Relaxed structures from a DFT study of these cases:
- interstitial P in W (Im-3m)
- a neutral W vacancy in W (Im-3m)
- P trapped at a vacancy in W (Im-3m)
- P migration by the interstitial mechanism in W (Im-3m)

They can include metastable forms, forms that only their symmetry keeps from distorting, and reference structures, such as a clean host or a free molecule. Many lattices were held, and may come from another functional. Learned potentials proposed many of the starting structures, and made any amorphous part.

A supercell (1 P and 108 W atoms), relaxed in r2SCAN:
109
Lattice="-9.5187 0 -9.5187 9.5187 -9.5187 0 -9.5187 -9.5187 0" pbc="T T T"
W -11.116 -14.265 -7.924
W -7.932 -14.268 -7.899
W -4.748 -14.265 -7.924
W -14.266 -11.117 -7.924
W -11.107 -11.108 -7.938
W -7.932 -11.109 -7.942
W -4.757 -11.108 -7.938
W -1.597 -11.117 -7.924
W -14.272 -7.932 -7.897
W -11.113 -7.932 -7.942
W -7.932 -7.932 -7.949
W -4.751 -7.932 -7.942
W -1.592 -7.932 -7.898
W -11.107 -4.756 -7.938
W -7.932 -4.755 -7.942
W -4.757 -4.756 -7.938
W -7.932 -1.596 -7.899
W -7.932 -17.451 -7.382
W -12.691 -12.691 -6.35
W -3.172 -12.691 -6.35
W -9.526 -9.525 -6.372
W -6.338 -9.525 -6.372
W -9.526 -6.339 -6.372
W -6.338 -6.339 -6.372
W -6.291 -15.809 -6.269
W -9.523 -12.688 -6.349
W -6.34 -12.688 -6.349
W -0.054 -9.574 -6.269
W -12.689 -9.523 -6.349
W -3.175 -9.523 -6.349
W -12.688 -6.341 -6.349
W -3.175 -6.341 -6.349
W -0.054 -6.29 -6.269
W -9.523 -3.176 -6.349
W -6.34 -3.176 -6.349
W -6.291 -0.055 -6.269
W -7.932 -7.932 -4.866
W -1.6 -14.263 -4.778
W -11.119 -11.119 -4.778
W -7.932 -11.119 -4.793
W -4.745 -11.119 -4.778
W -11.118 -7.932 -4.792
W -4.746 -7.932 -4.792
W -7.932 -4.745 -4.793
W -4.745 -4.745 -4.778
W -4.746 -17.451 -4.726
W -7.932 -14.264 -4.726
W -4.745 -14.263 -4.741
W -1.6 -11.119 -4.741
W 1.587 -11.119 -4.726
W -1.599 -7.932 -4.726
W 1.587 -7.932 -4.652
W -1.6 -4.745 -4.741
W -4.745 -1.6 -4.741
W -3.175 -15.86 -3.17
W -0.054 -15.808 -3.25
W -6.34 -12.695 -3.17
W -3.173 -12.691 -3.169
W -0.005 -12.688 -3.17
W -9.572 -9.574 -3.249
W -6.291 -9.574 -3.249
W -3.17 -9.523 -3.17
W -6.291 -6.29 -3.249
W -3.17 -6.341 -3.17
W -6.34 -3.169 -3.17
W -3.172 -3.173 -3.169
W -0.005 -3.176 -3.17
W -3.175 -0.004 -3.17
W -0.007 -9.525 -3.146
W 3.181 -9.525 -3.146
W -0.007 -6.339 -3.146
W 3.181 -6.339 -3.146
W -7.932 -7.932 -2.137
W -1.591 -17.451 -1.621
W -4.757 -14.275 -1.58
W -1.597 -14.266 -1.594
W 1.587 -14.268 -1.62
W -7.932 -11.114 -1.62
W -4.748 -11.117 -1.595
W -1.588 -11.107 -1.581
W 1.587 -11.109 -1.576
W 4.762 -11.108 -1.58
W -4.753 -7.932 -1.621
W -1.594 -7.932 -1.576
W 1.587 -7.932 -1.569
W 4.768 -7.932 -1.576
W -1.588 -4.756 -1.58
W 1.587 -4.755 -1.576
W -4.748 -4.747 -1.595
W -1.597 -1.598 -1.594
W -0.047 -15.816 0
W -3.172 -12.691 0
W 0.003 -12.692 0
W 3.171 -12.692 0
W -6.297 -9.567 0
W -3.176 -9.516 0
W -0.005 -9.521 0
W 3.178 -9.52 0
W 6.35 -9.516 0
P -7.932 -7.932 0
W -6.297 -6.297 0
W -3.176 -6.348 0
W -0.005 -6.343 0
W 3.178 -6.343 0
W 6.35 -6.348 0
W -3.172 -3.173 0
W 0.003 -3.171 0
W 3.171 -3.171 0
W -0.048 -0.048 0

A supercell (1 P and 107 W atoms), relaxed in r2SCAN:
108
Lattice="-9.5187 0 -9.5187 9.5187 -9.5187 0 -9.5187 -9.5187 0" pbc="T T T"
W -7.94 -17.456 -7.936
W -11.106 -14.276 -7.931
W -7.931 -14.276 -7.931
W -4.76 -14.279 -7.934
W -14.278 -11.108 -7.93
W -11.107 -11.107 -7.931
W -7.931 -11.107 -7.931
W -4.76 -11.107 -7.93
W -1.58 -11.102 -7.936
W -14.278 -7.931 -7.93
W -11.107 -7.932 -7.931
W -7.931 -7.932 -7.931
W -4.76 -7.931 -7.93
W -1.579 -7.937 -7.936
W -11.106 -4.763 -7.931
W -7.931 -4.763 -7.931
W -4.76 -4.76 -7.934
W -7.94 -1.583 -7.936
W -6.353 -15.873 -6.353
W -3.167 -12.685 -6.353
W -3.167 -9.519 -6.352
W -3.166 -6.354 -6.353
W 0 -6.352 -6.351
W -9.519 -3.168 -6.351
W -6.353 -3.166 -6.353
W -6.353 -0.001 -6.352
W -3.178 -15.861 -6.341
W -9.519 -12.694 -6.344
W -6.341 -12.697 -6.341
W -12.694 -9.519 -6.343
W -9.519 -9.519 -6.339
W -6.344 -9.519 -6.343
W 0 -9.519 -6.344
W -9.519 -6.345 -6.344
W -6.341 -6.342 -6.341
W -3.178 -3.178 -6.341
W -4.76 -17.454 -4.759
W -7.936 -14.279 -4.759
W -4.76 -14.279 -4.759
W -1.583 -14.279 -4.759
W -11.106 -11.107 -4.762
W -7.931 -11.107 -4.762
W -4.76 -11.103 -4.759
W -1.588 -11.107 -4.756
W 1.587 -11.107 -4.756
W -11.106 -7.932 -4.762
W -7.931 -7.932 -4.762
W -4.76 -7.935 -4.759
W -1.588 -7.932 -4.756
W 1.587 -7.932 -4.756
W -7.936 -4.76 -4.759
W -4.76 -4.76 -4.759
W -1.583 -4.76 -4.759
W -4.76 -1.585 -4.759
W -6.342 -15.861 -3.177
W -3.166 -15.872 -3.165
W -6.353 -12.685 -3.165
W -3.178 -12.697 -3.177
W 0 -12.694 -3.174
W -9.519 -9.52 -3.174
W -6.353 -9.519 -3.166
W -3.175 -9.519 -3.175
W 0 -9.519 -3.179
W 3.175 -9.519 -3.175
W -9.519 -6.352 -3.167
W -6.353 -6.354 -3.165
W -3.178 -6.342 -3.177
W 0 -6.345 -3.174
W -6.341 -3.178 -3.177
W -3.166 -3.166 -3.165
W 0 -3.168 -3.167
W -3.166 -0.001 -3.166
W -1.579 -17.456 -1.582
W -4.76 -14.279 -1.584
W -1.588 -14.276 -1.587
W 1.587 -14.275 -1.587
W -7.94 -11.102 -1.582
W -4.759 -11.107 -1.588
W -1.588 -11.107 -1.587
W 1.588 -11.107 -1.587
W 4.759 -11.107 -1.588
W -7.939 -7.937 -1.582
W -4.759 -7.931 -1.588
W -1.588 -7.932 -1.587
W 1.588 -7.932 -1.587
W 4.759 -7.931 -1.588
W -4.76 -4.76 -1.584
W -1.588 -4.763 -1.587
W 1.587 -4.763 -1.587
W -1.579 -1.583 -1.582
W 0 -15.864 0.001
W -3.175 -12.695 0
W 0 -12.699 0
W 3.175 -12.695 0
W -6.343 -9.519 0
W -3.182 -9.519 0
W 0 -9.519 0
W 3.181 -9.519 0
W 6.342 -9.519 0
W -6.353 -6.353 0
W 6.352 -6.353 0
W -3.175 -6.344 0
W 0 -6.34 0
W 3.175 -6.344 0
W -3.167 -3.167 0
W 0 -3.175 0
W 3.166 -3.167 0
P 0 -0.001 0
